Relaxed structures from a DFT study of gaseous AlMe(SMe); name: (methanethiolato)(methyl)aluminium

They can include metastable forms and fragments. An ion may have rearranged or come apart. Learned potentials proposed many of the starting structures.

The neutral form of AlMe(SMe) (1 Al, 2 C, 6 H and 1 S atoms, doublet), relaxed in ωB97X-D3(BJ):
10
pbc="F F F"
Al -0.017 -0.837 -0.372
C 1.606 -1.34 -1.361
H 2.28 -0.482 -1.443
H 2.137 -2.148 -0.85
H 1.368 -1.693 -2.368
C -1.603 1.299 1.343
S 0.002 1.169 0.49
H -2.426 1.051 0.675
H -1.633 0.649 2.216
H -1.714 2.333 1.669

The cation of AlMe(SMe) (1 Al, 2 C, 6 H and 1 S atoms, charge +1, singlet), relaxed in ωB97X-D3(BJ):
10
pbc="F F F"
Al 0.736 0.149 -0.445
C 1.53 -1.346 -1.321
H 2.573 -1.121 -1.562
H 1.504 -2.224 -0.671
H 0.995 -1.572 -2.247
C -1.593 1.141 1.31
S -0.084 1.83 0.501
H -2.306 0.789 0.568
H -1.337 0.364 2.026
H -2.018 1.99 1.842

The anion of AlMe(SMe) (1 Al, 2 C, 6 H and 1 S atoms, charge -1, singlet), relaxed in ωB97X-D3(BJ):
10
pbc="F F F"
Al 0.182 -1.222 0.355
C 1.482 -1.442 -1.206
H 2.265 -0.672 -1.207
H 1.971 -2.424 -1.202
H 0.937 -1.348 -2.158
C -1.458 1.457 1.178
S -0.244 0.999 -0.094
H -2.394 1.78 0.716
H -1.663 0.597 1.823
H -1.077 2.275 1.795
